Relaxed structures from a DFT study of interstitial C in SiC (F-43m)

They can include metastable forms and reference structures, such as a clean host or a free molecule. Learned potentials proposed many of the starting structures, and made any amorphous part.

A periodic cell (C129Si128, charge +2), relaxed in HSE06:
257
Lattice="-8.6976 8.6976 8.6976 8.6976 -8.6976 8.6976 8.6976 8.6976 -8.6976" pbc="T T T"
C 7.611 5.441 -5.437
C 11.96 5.432 -5.43
C 5.44 7.612 -5.437
C 9.773 7.563 -5.378
C 7.563 9.774 -5.378
C 5.431 11.96 -5.43
Si 6.523 6.524 -4.347
Si 10.883 6.478 -4.299
Si 8.688 8.689 -4.304
Si 6.477 10.883 -4.299
C 11.958 3.26 -3.259
C 5.437 5.438 -3.265
C 3.26 11.959 -3.259
C 9.78 5.418 -3.24
C 7.603 7.604 -3.246
C 5.418 9.78 -3.24
Si 10.873 4.336 -2.161
Si 6.53 4.354 -2.18
Si 4.353 6.531 -2.18
Si 8.696 6.517 -2.16
Si 6.516 8.697 -2.16
Si 4.335 10.874 -2.161
C 7.608 1.087 -1.089
C 5.439 3.263 -1.094
C 9.783 3.255 -1.082
C 3.262 5.44 -1.094
C 7.608 5.433 -1.082
C 11.96 5.431 -1.082
C 5.432 7.609 -1.082
C 9.784 7.608 -1.083
C 3.254 9.784 -1.082
C 7.607 9.785 -1.083
C 5.43 11.961 -1.082
Si 2.328 2.329 -0.232
Si 4.365 0.005 0.001
Si 8.698 0.004 0.002
Si 6.53 2.176 -0.004
Si 10.87 2.171 0.002
Si 15.203 2.169 0.001
Si 8.698 4.345 0.003
Si 13.044 4.346 0.002
Si 0.004 4.366 0.001
Si 4.367 4.368 -0.012
Si 2.175 6.53 -0.004
Si 6.523 6.524 0.001
Si 10.872 6.52 0.004
Si 0.003 8.698 0.002
Si 4.344 8.698 0.003
Si 8.696 8.697 0.004
Si 2.17 10.871 0.002
Si 6.519 10.873 0.004
Si 4.345 13.045 0.002
Si 2.168 15.204 0.001
C 1.086 1.087 0.459
C 3.252 -1.079 1.097
C 7.608 -1.084 1.087
C 11.96 -1.084 1.087
C 16.316 -1.079 1.077
C 5.437 1.087 1.087
C 9.784 1.087 1.087
C 14.131 1.087 1.087
C -1.079 3.253 1.097
C 3.252 3.253 1.077
C 7.608 3.258 1.087
C 11.96 3.258 1.087
C 1.086 5.438 1.087
C 5.434 5.435 1.089
C 9.784 5.433 1.087
C -1.085 7.609 1.087
C 3.258 7.609 1.087
C 7.608 7.609 1.087
C 1.086 9.785 1.087
C 5.432 9.785 1.087
C -1.085 11.961 1.087
C 3.258 11.961 1.087
C 1.086 14.132 1.087
C 1.087 1.087 1.714
Si 8.698 -2.171 2.171
Si 13.044 -2.171 2.172
Si 6.53 -0.002 2.178
Si 10.87 0.003 2.172
Si 15.203 0.005 2.173
Si 4.365 2.169 2.173
Si 8.698 2.171 2.172
Si 13.039 2.176 2.178
Si 6.524 4.346 2.172
Si 10.87 4.345 2.171
Si 2.168 4.365 2.173
Si -0.002 6.53 2.178
Si 4.345 6.524 2.172
Si 8.696 6.52 2.17
Si -2.171 8.698 2.171
Si 2.17 8.698 2.172
Si 6.519 8.696 2.17
Si 0.003 10.871 2.172
Si 4.344 10.871 2.171
Si -2.172 13.045 2.172
Si 2.175 13.039 2.178
Si 0.004 15.204 2.173
Si 2.329 -0.155 2.406
Si -0.156 2.329 2.406
C 11.96 -3.257 3.256
C 5.439 -1.089 3.268
C 9.783 -1.081 3.256
C 3.308 1.098 3.32
C 7.608 1.087 3.263
C 11.96 1.087 3.263
C 1.097 3.309 3.32
C 5.431 3.26 3.26
C 9.785 3.255 3.256
C -1.089 5.44 3.268
C 3.259 5.431 3.26
C 7.608 5.431 3.256
C 11.96 5.433 3.256
C 1.086 7.609 3.263
C 5.43 7.609 3.256
C 9.784 7.608 3.256
C -1.081 9.784 3.256
C 3.254 9.786 3.256
C 7.607 9.784 3.256
C -3.258 11.961 3.256
C 1.087 11.96 3.263
C 5.432 11.961 3.256
Si 10.873 -2.162 4.334
Si 8.698 0.001 4.349
Si 10.87 2.173 4.349
Si 8.695 4.336 4.334
Si 6.514 6.515 4.335
Si 10.872 6.517 4.334
Si 0 8.699 4.349
Si 4.335 8.696 4.334
Si 8.693 8.693 4.333
Si -2.162 10.874 4.334
Si 2.173 10.871 4.349
Si 6.516 10.873 4.334
Si 6.53 -2.179 4.354
Si 4.394 -0.012 4.399
Si 13.042 0.001 4.351
Si 2.182 2.183 4.394
Si 6.526 2.173 4.351
Si 4.347 4.348 4.35
Si -0.012 4.394 4.399
Si 13.038 4.354 4.354
Si -2.18 6.531 4.354
Si 2.172 6.527 4.351
Si 0.001 13.042 4.351
Si 4.353 13.039 4.354
C 5.437 -3.264 5.438
C 9.78 -3.244 5.413
C 3.267 -1.094 5.449
C 7.611 -1.087 5.438
C 11.958 -1.086 5.433
C 1.086 1.087 5.447
C 9.784 1.087 5.436
C -1.094 3.268 5.449
C 7.61 3.26 5.433
C -3.265 5.438 5.438
C 5.433 5.434 5.433
C 9.788 5.418 5.413
C -1.088 7.611 5.438
C 3.26 7.611 5.433
C 7.603 7.604 5.422
C -3.245 9.78 5.413
C 1.086 9.785 5.436
C 5.417 9.789 5.413
C -1.087 11.959 5.433
C 5.453 1.092 5.458
C 3.267 3.268 5.452
C 1.091 5.454 5.458
Si 6.523 -4.349 6.521
Si 10.883 -4.303 6.473
Si 4.356 -2.183 6.537
Si 8.698 -2.171 6.521
Si 2.178 -0.004 6.538
Si 6.535 -0.002 6.537
Si 10.87 0.001 6.522
Si -0.005 2.179 6.538
Si 4.354 2.175 6.538
Si 8.698 2.173 6.522
Si 6.517 4.341 6.518
Si 10.87 4.345 6.521
Si -2.183 4.357 6.537
Si 2.175 4.355 6.538
Si -4.35 6.524 6.521
Si -0.003 6.536 6.537
Si 4.341 6.518 6.518
Si 8.685 6.478 6.473
Si -2.171 8.699 6.521
Si 2.172 8.698 6.522
Si 6.477 8.686 6.473
Si -4.304 10.883 6.473
Si 0.001 10.871 6.522
Si 4.344 10.871 6.521
C 5.44 -5.438 7.611
C 9.773 -5.389 7.552
C 7.611 -3.266 7.611
C 5.44 -1.089 7.615
C 9.784 -1.088 7.609
C 3.263 1.087 7.615
C 7.616 1.088 7.616
C 1.086 3.264 7.615
C 5.438 3.263 7.616
C 9.784 3.263 7.609
C -5.438 5.44 7.611
C -1.09 5.441 7.615
C 3.262 5.439 7.616
C 7.608 5.432 7.604
C -3.267 7.612 7.611
C 1.088 7.617 7.616
C 5.431 7.609 7.604
C 9.795 7.563 7.552
C -5.39 9.774 7.552
C 3.262 9.784 7.609
C 7.562 9.796 7.552
Si 8.542 8.542 8.465
Si 6.526 -2.173 8.699
Si 4.351 -0.001 8.702
Si 2.174 2.175 8.701
Si 6.526 2.174 8.7
Si 4.347 4.348 8.699
Si 8.695 4.342 8.694
Si -0.002 4.352 8.702
Si -2.174 6.526 8.699
Si 2.173 6.527 8.7
Si 6.503 6.504 8.686
Si 4.341 8.696 8.694
C 5.436 -3.262 9.783
C 3.262 -1.089 9.784
C 1.086 1.087 9.785
C 5.438 1.087 9.785
C -1.089 3.263 9.784
C 3.262 3.263 9.785
C -3.263 5.437 9.783
C 1.086 5.439 9.785
C 5.436 5.437 9.786
Si 6.503 -4.33 10.883
Si 4.347 -2.173 10.87
Si 2.174 -0.001 10.868
Si -0.001 2.175 10.868
Si 4.351 2.175 10.868
Si -2.174 4.348 10.87
Si 2.175 4.352 10.868
Si -4.331 6.504 10.883
C 5.438 -1.089 11.953
C 3.263 1.087 11.954
C 1.087 3.264 11.954
C -1.09 5.439 11.953
Si 4.354 -0.001 13.031
Si 2.178 2.179 13.031
Si -0.002 4.355 13.031
Si 4.356 4.357 13.033
C 3.267 -1.094 14.117
C 1.086 1.087 14.122
C -1.094 3.268 14.117
C 3.267 3.268 14.12
Si 2.182 -0.009 15.176
Si -0.01 2.183 15.175

A periodic cell (C129Si128, charge +1, net moment 1 μB), relaxed in HSE06:
257
Lattice="-8.6976 8.6976 8.6976 8.6976 -8.6976 8.6976 8.6976 8.6976 -8.6976" pbc="T T T"
C 7.61 7.617 -7.611
Si 8.703 6.538 -6.526
C 7.61 5.451 -5.436
Si 8.712 4.392 -4.343
Si 6.517 6.538 -4.346
Si 6.52 10.868 -4.348
C 11.963 3.265 -3.262
C 5.423 5.456 -3.257
C 9.794 5.459 -3.255
C 7.61 7.617 -3.261
C 5.432 9.785 -3.259
C 7.609 3.321 -3.234
Si 4.335 2.184 -2.175
Si 10.872 4.352 -2.179
Si 4.339 6.539 -2.166
Si 8.699 6.538 -2.17
Si 2.166 8.702 -2.164
Si 6.521 8.702 -2.172
Si 4.346 10.87 -2.17
Si 2.176 13.048 -2.175
Si 6.512 4.393 -2.147
C 5.434 3.267 -1.093
C 9.779 3.257 -1.106
C 14.132 3.256 -1.091
C 3.259 5.439 -1.085
C 11.956 5.433 -1.089
C 7.612 5.457 -1.077
C 1.081 7.616 -1.068
C 5.435 7.617 -1.083
C 3.258 9.785 -1.078
C 1.088 11.965 -1.081
C 5.435 11.954 -1.084
Si 0.001 0.004 -0.002
Si 13.044 0.003 -0.004
Si 2.176 2.172 -0.004
Si 6.523 2.176 -0.007
Si 10.864 2.171 -0.01
Si 15.219 2.171 -0.002
Si 8.694 4.347 -0.007
Si 13.037 4.334 -0.008
Si 4.346 4.351 0.001
Si 2.174 6.521 0.005
Si 6.522 6.534 0.008
Si 10.862 6.517 -0.005
Si -0.012 8.702 0.016
Si 4.351 8.699 0.005
Si 2.187 10.882 0
C 3.272 -1.077 1.081
C 11.952 -1.078 1.082
C 1.091 1.088 1.085
C 5.442 1.087 1.079
C 9.778 1.088 1.079
C 14.129 1.087 1.085
C -1.088 3.255 1.087
C 3.268 3.253 1.082
C 7.61 3.259 1.079
C 11.948 3.252 1.081
C 1.096 5.414 1.081
C 5.44 5.434 1.085
C 9.779 5.428 1.083
C 3.266 7.607 1.088
C 7.611 7.614 1.093
C 1.081 9.8 1.12
C 5.437 9.785 1.091
C 3.272 11.972 1.088
C 1.1 14.154 1.083
Si 0.154 11.099 2.097
Si 4.37 -2.151 2.171
Si 8.694 -2.169 2.172
Si 13.034 -2.156 2.173
Si 2.182 0.005 2.172
Si 6.529 0.005 2.171
Si 10.863 0.005 2.172
Si 15.218 0.004 2.174
Si 0.002 2.171 2.174
Si 4.357 2.17 2.172
Si 8.691 2.17 2.171
Si 13.038 2.17 2.172
Si 2.186 4.331 2.173
Si 6.526 4.344 2.172
Si 10.85 4.326 2.171
Si 0.014 6.48 2.169
Si 4.357 6.514 2.175
Si 8.695 6.518 2.173
Si 2.195 8.689 2.184
Si 6.524 8.698 2.178
Si 4.357 10.878 2.174
Si 2.234 13.111 2.168
C 1.177 7.513 3.248
C 7.61 -3.256 3.262
C 3.296 -3.222 3.266
C 11.924 -3.222 3.258
C 1.093 -1.079 3.261
C 5.449 -1.074 3.263
C 9.771 -1.074 3.261
C 14.127 -1.079 3.262
C -1.088 1.088 3.262
C 3.269 1.087 3.262
C 7.61 1.088 3.262
C 11.951 1.088 3.262
C 5.449 3.249 3.261
C 9.771 3.249 3.263
C 1.093 3.254 3.262
C 14.127 3.254 3.261
C -1.088 5.422 3.262
C 3.296 5.397 3.258
C 7.61 5.431 3.262
C 11.924 5.397 3.266
C 5.438 7.605 3.262
C 9.782 7.605 3.261
C -1.088 9.132 3.262
C 3.27 9.785 3.262
C -1.088 10.439 3.261
C 1.177 12.058 3.276
Si 4.357 -4.339 4.348
Si 0.002 0.004 4.349
Si 10.863 6.514 4.348
Si 4.357 8.693 4.349
Si 8.696 8.698 4.346
Si 2.195 10.881 4.34
Si 8.695 -4.343 4.35
Si 12.986 -4.284 4.355
Si 2.186 -2.156 4.35
Si 6.526 -2.169 4.351
Si 10.85 -2.151 4.353
Si 4.357 0.005 4.352
Si 8.691 0.005 4.352
Si 13.038 0.005 4.352
Si 2.181 2.17 4.352
Si 6.529 2.17 4.352
Si 10.863 2.17 4.352
Si 0.005 4.334 4.352
Si 4.37 4.326 4.353
Si 8.694 4.344 4.351
Si 13.034 4.331 4.35
Si -2.19 6.48 4.354
Si 2.234 6.459 4.355
Si 6.525 6.518 4.35
Si 0.154 8.471 4.427
Si -2.329 11.099 4.427
C 11.948 -5.423 5.436
C 5.44 -3.259 5.439
C 9.779 -3.253 5.441
C 3.268 -1.078 5.441
C 7.61 -1.084 5.444
C 11.948 -1.077 5.443
C 1.091 1.087 5.439
C 5.442 1.088 5.445
C 9.778 1.087 5.445
C -1.087 3.255 5.437
C 3.272 3.252 5.443
C 7.61 3.259 5.444
C 11.952 3.253 5.441
C -3.271 5.414 5.442
C 1.1 5.416 5.441
C 5.441 5.428 5.441
C 9.78 5.434 5.439
C 3.272 7.598 5.436
C 7.609 7.614 5.431
C -3.256 9.8 5.403
C 1.081 9.77 5.403
C 5.437 9.785 5.432
C -1.086 7.552 5.464
Si 6.522 -4.359 6.515
Si 10.862 -4.342 6.528
Si 4.346 -2.176 6.523
Si 8.694 -2.172 6.531
Si 2.176 0.003 6.527
Si 6.523 -0.001 6.531
Si 0.001 2.171 6.526
Si 4.356 2.171 6.533
Si 8.697 2.176 6.531
Si -2.176 4.334 6.527
Si 2.183 4.334 6.531
Si 6.526 4.347 6.531
Si -4.35 6.521 6.519
Si 4.358 6.517 6.528
Si 8.698 6.534 6.515
Si -2.164 8.702 6.508
Si 2.187 8.688 6.523
Si 6.524 8.7 6.52
Si -0.012 10.868 6.508
Si 4.351 10.871 6.518
Si 0.01 6.48 6.551
C 9.785 -5.442 7.607
C 7.612 -3.282 7.601
C 1.087 -1.081 7.614
C 5.434 -1.092 7.617
C -1.088 1.088 7.613
C 3.264 1.087 7.62
C 7.61 1.087 7.625
C 1.088 3.256 7.615
C 5.441 3.257 7.629
C -5.434 5.439 7.609
C -1.089 5.416 7.621
C 3.264 5.433 7.612
C 7.608 5.457 7.601
C -3.256 7.616 7.592
C 1.088 7.606 7.605
C 5.435 7.617 7.607
C -5.434 9.785 7.601
C -1.088 9.785 7.596
C 3.258 9.785 7.602
Si 8.699 -4.363 8.694
Si 6.512 -2.218 8.67
Si -0.002 0.003 8.702
Si 4.335 -0.009 8.698
Si -2.174 2.172 8.702
Si 2.171 2.174 8.703
Si 6.534 2.171 8.713
Si 0 4.339 8.706
Si -4.34 4.356 8.693
Si 4.348 4.352 8.702
Si 8.708 4.393 8.67
Si -6.514 6.539 8.69
Si -2.171 6.526 8.691
Si 2.176 6.522 8.698
Si 6.521 6.538 8.694
Si -4.341 8.702 8.688
Si -0.001 8.696 8.691
C 5.423 -3.281 9.781
C 3.25 -1.099 9.786
C 7.609 -1.146 9.758
C 1.086 1.088 9.789
C 5.442 1.073 9.818
C -1.088 3.259 9.79
C 3.257 3.265 9.786
C 7.611 3.321 9.758
C -3.256 5.445 9.78
C 1.083 5.439 9.782
C 5.426 5.459 9.779
C -1.087 7.613 9.777
Si 6.368 -0.226 10.795
Si 6.517 -4.363 10.869
Si 4.288 -2.238 10.866
Si 2.165 -0.005 10.872
Si -0.002 2.175 10.876
Si 4.327 2.183 10.882
Si -2.172 4.354 10.871
Si 2.165 4.358 10.873
Si 6.508 4.392 10.867
C 5.345 3.36 11.945
C 5.345 -1.185 11.974
C -1.088 1.088 11.959
C 3.252 1.087 11.959
C -3.26 3.267 11.959
C 1.084 3.267 11.96
Si 4.327 -0.008 13.037
Si -2.173 2.175 13.043
Si 2.165 2.18 13.047
C 3.257 -1.09 14.133
C 1.086 1.087 14.13
C -1.087 3.259 14.129
Si 2.171 0.001 15.216
Si -0.002 2.172 15.217
C 1.088 -1.081 16.304
C -1.088 1.087 16.306

A periodic cell (C129Si128), relaxed in r2SCAN:
257
Lattice="-8.7134 8.7134 8.7134 8.7134 -8.7134 8.7134 8.7134 8.7134 -8.7134" pbc="T T T"
Si 6.536 8.709 -6.532
C 5.445 7.627 -5.435
C 9.797 7.615 -5.446
C 7.623 9.799 -5.444
C 7.625 5.517 -5.35
Si 13.068 4.354 -4.352
Si 10.888 6.532 -4.354
Si 4.354 8.717 -4.353
Si 8.71 8.712 -4.352
Si 4.312 4.363 -4.298
Si 8.724 4.368 -4.317
Si 6.528 6.579 -4.299
C 7.624 3.268 -3.251
C 3.264 7.627 -3.264
C 5.445 9.805 -3.264
C 3.24 3.267 -3.23
C 12.008 3.269 -3.231
C 5.434 5.458 -3.241
C 9.811 5.455 -3.241
C 7.625 7.652 -3.231
Si 4.347 2.177 -2.161
Si 8.718 2.174 -2.165
Si 13.087 2.176 -2.159
Si 2.161 4.359 -2.159
Si 6.53 4.361 -2.165
Si 10.9 4.359 -2.161
Si 4.347 6.545 -2.161
Si 8.715 6.544 -2.161
Si 6.532 8.731 -2.159
Si 4.354 10.895 -2.183
C 3.261 1.086 -1.08
C 7.625 1.085 -1.081
C 11.991 1.084 -1.078
C 5.442 3.269 -1.081
C 9.806 3.267 -1.081
C 3.257 5.452 -1.078
C 7.623 5.45 -1.081
C 5.44 7.635 -1.078
C 3.258 9.808 -1.089
C 5.441 11.982 -1.09
Si 2.17 2.176 0.004
Si 6.533 2.177 0.004
Si 10.898 2.176 0.004
Si 4.35 4.36 0.004
Si 8.715 4.359 0.004
Si 2.169 6.543 0.003
Si 6.532 6.542 0.004
Si 4.348 8.723 0.003
Si 2.169 10.908 -0.005
Si 4.351 13.069 -0.003
Si 2.175 15.245 -0.008
C 1.082 1.084 1.089
C 5.441 1.085 1.089
C 9.807 1.085 1.09
C 14.166 1.084 1.089
C -1.09 3.268 1.089
C 3.26 3.268 1.089
C 7.624 3.268 1.089
C 11.987 3.268 1.089
C 1.082 5.452 1.089
C 5.441 5.451 1.09
C 9.807 5.451 1.089
C -1.09 7.631 1.089
C 3.258 7.634 1.091
C 7.624 7.631 1.089
C 1.062 9.829 1.107
C 5.44 9.81 1.089
C 3.261 11.981 1.089
C 1.063 14.133 1.071
C -1.089 16.332 1.089
C -1.091 11.979 1.775
Si 13.073 -2.182 2.187
Si 2.169 -0.008 2.175
Si 6.532 -0.006 2.174
Si 10.898 -0.006 2.175
Si -0.007 2.176 2.175
Si 4.35 2.176 2.174
Si 8.715 2.177 2.175
Si 13.078 2.177 2.174
Si -2.173 4.359 2.175
Si 2.17 4.359 2.174
Si 6.533 4.359 2.175
Si 10.898 4.36 2.174
Si -0.002 6.54 2.182
Si 4.35 6.542 2.175
Si 8.716 6.542 2.174
Si -2.163 8.723 2.184
Si 2.174 8.717 2.187
Si 6.533 8.722 2.174
Si 4.351 10.893 2.182
Si 2.169 13.054 2.183
Si -0.016 15.239 2.183
Si 0.086 10.804 2.404
Si -2.266 13.157 2.404
C 11.978 -3.267 3.279
C 5.44 -1.099 3.257
C 9.805 -1.095 3.259
C 3.257 1.084 3.257
C 7.623 1.085 3.259
C 11.987 1.086 3.259
C -3.256 3.267 3.257
C 1.077 3.268 3.257
C 5.442 3.267 3.259
C 9.806 3.269 3.259
C 3.261 5.449 3.259
C -1.089 5.45 3.269
C 7.625 5.45 3.259
C -3.263 7.634 3.267
C 1.089 7.622 3.279
C 5.442 7.631 3.259
C 3.27 9.802 3.278
C 5.441 11.981 3.269
C 3.258 14.154 3.267
C -1.091 9.732 3.364
C -3.339 11.98 3.364
C 1.159 11.982 3.363
Si 6.532 -2.195 4.337
Si 4.347 -0.009 4.34
Si 8.715 -0.009 4.34
Si 2.161 2.176 4.337
Si 6.53 2.174 4.344
Si 10.901 2.177 4.34
Si 4.347 4.359 4.34
Si 8.718 4.361 4.344
Si 6.533 6.544 4.34
Si 8.714 -4.358 4.356
Si 10.888 -2.176 4.36
Si -2.177 2.178 4.356
Si -0.002 4.358 4.356
Si -2.176 6.537 4.361
Si 2.18 6.532 4.36
Si -4.353 8.717 4.36
Si 0.006 8.669 4.415
Si 4.359 8.711 4.36
Si -2.19 10.881 4.397
Si 2.222 10.886 4.415
C 7.624 -5.446 5.446
C 5.445 -3.269 5.443
C 9.8 -3.267 5.449
C 3.264 -1.092 5.442
C 7.625 -1.116 5.409
C 1.087 1.089 5.443
C 5.434 1.078 5.42
C 9.811 1.081 5.42
C -1.09 3.268 5.446
C 3.24 3.269 5.409
C 7.624 3.268 5.43
C 12.008 3.267 5.409
C -3.266 5.447 5.443
C 1.089 5.444 5.449
C 5.437 5.455 5.42
C 9.814 5.458 5.42
C -5.443 7.627 5.442
C 3.27 7.622 5.449
C 7.623 7.652 5.409
C 5.448 9.802 5.449
C -1.09 7.597 5.483
C -3.276 9.794 5.472
C 1.1 9.791 5.472
Si 8.712 -6.536 6.535
Si 6.536 -4.356 6.535
Si 4.354 -2.181 6.532
Si 8.71 -2.176 6.531
Si 2.175 -0.002 6.532
Si 6.528 -0.044 6.477
Si 10.888 0.004 6.532
Si 0 2.18 6.536
Si 4.312 2.172 6.477
Si 8.724 2.168 6.496
Si -2.18 4.356 6.536
Si 2.18 4.354 6.531
Si 6.524 4.368 6.496
Si 10.936 4.363 6.477
Si -4.354 6.538 6.532
Si 4.36 6.532 6.532
Si 8.72 6.58 6.477
Si -6.533 8.717 6.532
Si 6.538 8.712 6.531
Si 0.002 6.518 6.555
Si -2.18 8.705 6.552
Si 2.187 8.704 6.552
C 7.625 1.018 7.528
C 5.375 3.269 7.528
C 9.873 3.267 7.528
C 7.623 5.517 7.528
C 5.457 -5.445 7.635
C 9.79 -5.446 7.635
C 3.274 -3.264 7.633
C 7.623 -3.263 7.623
C 1.092 -1.082 7.633
C 5.445 -1.091 7.613
C 9.797 -1.08 7.625
C -1.089 1.101 7.635
C 3.265 1.089 7.613
C 1.093 3.267 7.623
C -5.444 5.447 7.613
C -1.09 5.434 7.635
C 3.276 5.441 7.625
C -3.271 7.618 7.633
C 1.094 7.614 7.635
C 5.451 7.615 7.625
C 7.625 9.799 7.623
Si 6.448 2.092 8.488
Si 8.8 4.445 8.488
Si 6.541 -6.537 8.717
Si 4.364 -4.354 8.718
Si 8.707 -4.354 8.717
Si 2.184 -2.172 8.717
Si 6.536 -2.173 8.71
Si 0.002 0.008 8.718
Si 4.36 0.004 8.705
Si 8.697 0.009 8.708
Si -2.181 2.185 8.717
Si 2.183 2.18 8.71
Si 4.366 4.341 8.708
Si 0.002 4.351 8.717
Si -2.181 6.527 8.718
Si 2.186 6.526 8.716
Si 6.551 6.526 8.708
Si -4.363 8.707 8.717
Si 0.003 8.707 8.718
Si 4.366 8.706 8.716
Si 8.712 8.709 8.71
C 7.624 3.269 9.115
C 5.452 -3.262 9.802
C 3.277 -1.079 9.801
C 1.094 1.096 9.802
C 5.472 1.116 9.785
C -1.09 3.268 9.803
C 3.273 3.268 9.803
C -3.273 5.439 9.802
C 1.094 5.439 9.803
C 5.472 5.42 9.821
C -5.456 7.615 9.801
C -1.09 7.618 9.803
C 3.277 7.615 9.804
Si 4.366 -2.17 10.889
Si 2.186 0.01 10.889
Si 0.002 2.185 10.889
Si 4.366 2.195 10.897
Si -2.181 4.351 10.889
Si 2.183 4.356 10.895
Si -4.365 6.526 10.889
Si 0.002 6.527 10.888
C 3.277 -3.262 11.97
C 1.094 -1.079 11.97
C -1.09 1.102 11.971
C 3.276 1.094 11.981
C 1.093 3.269 11.982
C -1.089 5.434 11.971
Si 4.373 -4.354 13.051
Si 2.187 -2.169 13.053
Si 0.002 0.017 13.051
Si -2.18 2.18 13.07
Si 2.18 2.182 13.075
C 1.089 1.092 14.156
C 1.089 -1.086 16.327
